Relaxed surfaces of BaC2NB3 (Cmcm)

Miller indices refer to the conventional cell with roughly a = 8.0 Å, b = 4.6 Å, c = 10.2 Å. A slab's termination, or an adsorbate's site, needn't be the most stable one. Unless it was free, the lattice is the bulk crystal's, which may come from another functional.

A (001) slab (24 B, 8 Ba, 16 C and 8 N atoms), relaxed in r2SCAN:
56
Lattice="4.613 0 0 0 7.9763 0 0 0 36.3387" pbc="T T F"
Ba 0.278 0 8.201
N 1.091 3.988 10.221
B 1.842 2.683 10.302
B 4.198 3.988 10.301
B 1.842 5.294 10.302
C 3.39 2.666 10.4
C 3.39 5.31 10.4
N 3.4 0 10.55
B 4.137 1.344 10.539
B 4.137 6.632 10.539
B 1.892 0 10.615
C 1.088 1.334 10.55
C 1.088 6.642 10.55
Ba 1.782 3.988 12.869
Ba 4.311 0 13.141
N 3.42 3.988 15.411
C 1.122 2.664 15.538
B 2.677 2.662 15.505
B 0.314 3.988 15.506
C 1.122 5.313 15.538
B 2.677 5.315 15.505
N 1.114 0 15.709
B 2.62 0 15.733
B 0.373 1.327 15.667
C 3.428 1.328 15.697
B 0.373 6.649 15.667
C 3.428 6.648 15.697
Ba 2.449 3.988 18.054
Ba 4.471 0 18.285
C 3.491 2.66 20.641
N 1.192 3.988 20.63
B 4.299 3.988 20.606
C 3.491 5.317 20.641
B 1.934 2.661 20.672
B 1.934 5.315 20.672
B 1.993 0 20.833
C 1.184 1.324 20.801
B 4.243 1.327 20.834
B 4.243 6.65 20.834
C 1.184 6.652 20.801
N 3.5 0 20.928
Ba 2.609 3.988 23.198
Ba 0.524 0 23.47
B 0.415 3.988 25.724
B 2.782 2.644 25.8
C 1.218 2.654 25.788
N 3.52 3.988 25.789
C 1.218 5.322 25.788
B 2.782 5.332 25.8
C 3.53 1.322 25.939
C 3.53 6.654 25.939
B 2.721 0 26.038
B 0.465 1.305 26.037
B 0.465 6.671 26.037
N 1.215 0 26.118
Ba 2.028 3.988 28.137

A (001) slab (12 B, 4 Ba, 8 C and 4 N atoms), relaxed in r2SCAN with the first 14 atoms held:
28
Lattice="4.6071 0 0 -2.2976 3.9933 0 0 0 33.7714" pbc="T T F"
Ba 0 0 13.035
N 0.647 1.119 15.602
B 3.735 1.141 15.602
B 1.402 2.424 15.602
C 2.952 2.46 15.602
B -0.873 3.807 15.602
C 0.66 3.786 15.602
Ba 0 0 18.169
C 1.649 0.208 20.737
B 3.183 0.187 20.737
C -0.642 1.533 20.737
B 0.908 1.57 20.737
B -1.425 2.852 20.737
N 1.662 2.874 20.737
Ba 1.169 2.022 7.947
B 3.356 0.468 10.397
B -1.268 3.142 10.397
N 1.817 3.142 10.427
C 1.813 0.489 10.476
C -0.48 1.815 10.476
B 1.063 1.837 10.597
Ba 0.029 0.05 23.376
C 2.304 1.332 25.881
C 0.005 2.661 25.881
N 0 0.001 26.024
B 0.75 1.297 25.988
B 3.057 2.684 25.977
B 0.802 3.988 25.977
